Relaxed point defects in NbMo4As4 (I4/m)

Each is one defect in a periodic cell, named by the atoms that it adds and removes. Nearby atoms may have rearranged, and its site needn't be the most stable one. Unless it was free, the lattice is the bulk crystal's, which may come from another functional.

One interstitial H atom (As20HMo20Nb5), relaxed in r2SCAN with the lattice free:
46
Lattice="0.0027 -9.7185 0 9.7176 -0.0027 0 4.8574 4.8579 8.2618" pbc="T T T"
As 2.791 -0.571 0.022
Nb 9.704 -0.002 0.072
As 4.296 -7.618 1.644
As 7.621 -5.431 1.642
Nb 4.864 -4.863 1.634
As 2.108 -4.291 1.642
As 5.433 -2.108 1.645
Mo 1.185 -1.968 1.65
Mo 1.975 -8.54 1.65
Mo 8.539 -7.756 1.654
Mo 7.753 -1.186 1.656
As 10.294 -6.969 3.302
Mo 6.045 -6.829 3.297
Mo 2.896 -6.044 3.291
Mo 6.832 -3.682 3.297
Mo 3.679 -2.895 3.292
As 9.153 -2.76 3.303
As 2.761 -0.571 3.305
Nb 9.721 -0.005 3.313
As 6.965 0.567 3.305
As 7.652 -5.432 4.925
Nb 4.846 -4.86 4.875
As 5.433 -2.106 4.95
As 4.294 2.101 4.949
As 11.824 -4.296 4.953
Mo 10.909 -1.971 4.954
Mo 7.757 -1.192 4.956
Mo 11.689 1.178 4.955
Mo 8.54 1.961 4.954
H 5.554 -5.032 6.604
Mo 6.849 -3.677 6.604
Mo 13.397 -2.892 6.604
As 9.161 -2.756 6.604
As 12.481 -0.578 6.604
Nb 9.727 -0.006 6.604
As 6.973 0.558 6.604
As 10.299 2.747 6.604
Mo 6.065 2.878 6.604
Mo 12.608 3.664 6.604
As 11.824 -4.296 8.256
As 5.433 -2.106 8.259
Mo 10.909 -1.971 8.255
Mo 7.757 -1.192 8.253
Mo 11.689 1.178 8.254
Mo 8.54 1.961 8.255
As 14.012 2.099 8.26
